Relaxed surfaces of Te3Al5Sb3 (Pmm2)

Miller indices refer to the conventional cell with roughly a = 4.3 Å, b = 12.7 Å, c = 6.0 Å. A slab's termination, or an adsorbate's site, needn't be the most stable one. Unless it was free, the lattice is the bulk crystal's, which may come from another functional.

A (100) slab (15 Al, 9 Sb and 9 Te atoms), relaxed in r2SCAN+rVV10 with the first 11 atoms held:
33
Lattice="6.1132 0 0 0 12.8475 0 0 0 24.989" pbc="T T F"
Te 4.603 0 11.424
Al 3.049 2.03 11.424
Sb 4.593 4.208 11.424
Al 3.119 6.424 11.424
Sb 4.593 8.64 11.424
Al 3.049 10.817 11.424
Te 1.416 1.98 13.565
Al 0.042 4.24 13.565
Sb 1.557 6.424 13.565
Al 0.042 8.607 13.565
Te 1.416 10.867 13.565
Te 4.343 0 6.664
Sb 4.799 4.221 6.84
Sb 4.799 8.627 6.84
Al 3.551 6.424 7.615
Al 3.429 2.153 7.707
Al 3.429 10.694 7.707
Al 6.079 4.255 9.205
Al 6.079 8.593 9.205
Te 1.374 1.959 9.303
Sb 1.521 6.424 9.267
Te 1.374 10.888 9.303
Te 4.629 0 15.724
Sb 4.549 4.215 15.685
Sb 4.549 8.632 15.685
Al 3.024 1.989 15.784
Al 3.061 6.424 15.811
Al 3.024 10.859 15.784
Al 0.506 4.31 17.316
Al 0.506 8.537 17.316
Te 1.511 2.058 17.875
Te 1.511 10.789 17.875
Sb 1.779 6.424 18.172

A (110) slab (30 Al, 18 Sb and 18 Te atoms), relaxed in r2SCAN+rVV10:
66
Lattice="12.2264 0 0 0 13.5428 0 0 0 26.471" pbc="T T F"
Te 7.682 3.315 7.606
Te 1.321 3.805 7.552
Sb 10.991 10.314 7.696
Al 10.305 7.756 7.978
Sb 3.868 9.684 7.978
Al 0.008 5.91 8.391
Te 4.087 0.703 8.497
Te 10.649 0.693 8.85
Al 6.59 5.188 8.871
Sb 7.758 7.54 9.02
Al 9.52 11.982 9.084
Sb 1.858 7.915 9.218
Al 3.144 11.989 9.16
Al 2.745 2.761 9.491
Al 9.195 2.715 9.644
Al 5.94 9.431 9.793
Al 0.035 9.697 9.963
Sb 4.494 4.684 10.384
Sb 10.745 4.814 10.402
Te 7.391 11.589 10.615
Te 1.259 11.818 10.968
Al 9.161 6.779 11.227
Al 3.158 6.856 11.257
Te 7.554 1.934 11.647
Te 1.366 1.968 11.677
Sb 10.665 8.872 11.962
Sb 4.656 8.873 12.053
Al 6.084 4.006 12.443
Al 0.042 4.108 12.415
Al 9.029 10.848 12.702
Al 3.002 10.875 12.765
Sb 7.621 6.037 13.248
Sb 1.508 6.151 13.223
Te 10.603 12.81 13.245
Te 4.49 12.92 13.226
Al 9.116 1.313 13.706
Al 2.916 1.339 13.769
Al 12.197 8.182 14.028
Al 6.155 8.08 14.056
Sb 10.769 3.315 14.418
Sb 4.552 3.316 14.509
Te 7.479 10.22 14.794
Te 1.441 10.254 14.824
Al 9.271 5.332 15.214
Al 3.048 5.409 15.244
Te 7.372 0.37 15.503
Te 1.278 0.599 15.856
Sb 4.632 7.374 16.069
Sb 10.607 7.504 16.087
Al 6.148 2.491 16.508
Al 12.054 2.757 16.678
Al 3.082 9.473 16.827
Al 8.858 9.426 16.98
Al 9.257 0.199 17.311
Sb 7.971 4.272 17.253
Al 3.406 0.206 17.387
Sb 1.645 4.648 17.451
Al 0.477 7 17.6
Te 4.536 11.495 17.621
Te 10.201 11.485 17.974
Al 6.121 6.278 18.081
Sb 9.982 2.504 18.493
Al 4.191 4.432 18.493
Sb 4.878 1.874 18.775
Te 7.434 8.383 18.919
Te 1.569 8.873 18.865

A (132) slab (25 Al, 15 Sb and 15 Te atoms), relaxed in r2SCAN+rVV10 with the first 11 atoms held:
55
Lattice="10.5246 0 0 -0.0639 14.8585 0 0 0 23.0961" pbc="T T F"
Te 0.759 4.883 11.443
Al 3.45 4.884 11.541
Te 7.796 0.208 11.604
Te 4.353 2.492 11.616
Sb 7.834 7.385 11.571
Al 10.485 7.399 11.611
Sb 4.327 9.917 11.623
Al 6.978 9.904 11.646
Sb 0.797 12.467 11.646
Al 10.488 0.123 11.653
Al 3.447 12.425 11.653
Te 0.96 5.255 6.631
Sb 4.133 9.781 7.005
Sb 0.687 12.299 7.004
Sb 7.664 14.825 7.098
Te 4.179 2.47 7.209
Te 7.647 7.414 7.211
Al 10.304 7.066 7.629
Al 3.164 12.094 7.848
Al 6.575 9.708 7.876
Al 10.157 14.545 7.87
Al 6.61 2.212 7.97
Te 4.164 6.085 9.232
Te 8.046 3.842 9.262
Al 3.422 1.435 9.448
Al 6.812 6.093 9.435
Al 3.482 8.664 9.374
Al 0.028 11.236 9.38
Al 6.95 13.74 9.4
Te 0.715 1.495 9.455
Sb 0.809 8.687 9.452
Sb 7.879 11.247 9.528
Sb 4.286 13.77 9.538
Te 7.826 3.705 13.39
Al 0.017 3.651 13.749
Sb 4.369 6.173 13.67
Te 0.838 1.225 13.801
Al 7.033 6.205 13.844
Sb 0.842 8.673 13.784
Sb 7.883 11.204 13.825
Al 6.96 13.701 13.777
Te 4.273 13.808 13.797
Al 3.506 8.684 13.865
Al 0.022 11.213 13.868
Al 6.697 2.272 15.249
Al 3.315 11.897 15.341
Al 3.192 4.601 15.4
Al 10.243 6.976 15.434
Al 6.761 9.474 15.448
Te 7.763 0.07 15.924
Te 0.908 12.412 15.982
Sb 0.681 4.646 16.154
Sb 7.746 7.168 16.231
Sb 4.275 9.664 16.255
Te 4.523 2.709 16.481

A (010) slab (10 Al, 6 Sb and 6 Te atoms), relaxed in r2SCAN+rVV10 with the first 8 atoms held:
22
Lattice="6.1132 0 0 0 8.5672 0 0 0 25.1471" pbc="T T F"
Sb 4.593 2.142 11.348
Sb 4.593 6.425 11.348
Al 0.042 0 11.38
Al 0.042 4.284 11.38
Sb 1.557 0 13.564
Al 3.119 2.142 13.564
Sb 1.557 4.284 13.564
Al 3.119 6.425 13.564
Te 4.307 2.89 6.996
Te 4.322 5.687 7.013
Te 1.514 0.002 9.054
Te 1.303 4.282 9.129
Al 3.044 2.273 9.179
Al 3.034 6.297 9.182
Al 0.014 0.099 15.74
Al 0.022 4.184 15.744
Sb 4.664 6.424 15.741
Sb 4.474 2.144 15.859
Al 2.566 6.425 17.29
Te 1.418 0.034 18.007
Te 1.416 4.252 18.015
Al 3.471 2.142 18.525

A (121) slab (20 Al, 12 Sb and 12 Te atoms), relaxed in r2SCAN+rVV10 with the first 16 atoms held:
44
Lattice="7.4646 0 0 -2.5483 14.6385 0 0 0 26.4969" pbc="T T F"
Al 0.034 3.71 11.205
Al -1.281 11.177 11.253
Sb 4.991 3.27 11.942
Te 3.618 10.829 11.994
Al 3.783 5.621 12.261
Sb 1.275 5.21 13.014
Te -0.007 12.532 13.009
Al 1.268 0.103 13.199
Al 0.034 7.542 13.298
Te 3.618 14.306 13.892
Sb 4.991 7.16 14.066
Al 5.041 2.029 14.284
Al 3.726 9.496 14.332
Sb 2.533 1.589 15.021
Te 1.16 9.148 15.073
Al 1.325 3.939 15.34
Sb 2.658 10.125 7.727
Te 3.548 3.024 7.791
Al 5.307 9.675 8.151
Sb -0.269 4.89 8.691
Al 2.304 5.03 8.735
Te -1.151 12.14 8.743
Al 1.537 12.255 8.779
Al -1.203 7.384 9.119
Te 2.65 14.323 9.676
Sb 3.752 6.875 9.96
Al 3.698 1.811 10.059
Al 2.471 9.171 10.192
Te 1.171 1.32 10.834
Sb -0.022 8.851 11.042
Sb 6.285 3.6 16.027
Te 4.626 11.001 16.348
Al 5.075 5.918 16.408
Al 3.635 13.53 16.403
Te 1.077 13.061 16.986
Sb 2.661 5.177 17.25
Al 2.211 10.744 17.442
Al 2.147 0.908 17.559
Al 1.173 7.494 17.585
Al 5.648 2.106 18.064
Te 6.171 7.345 18.231
Sb 7.257 0.029 18.547
Sb 3.285 2.905 19.068
Te 2.149 9.122 19.347
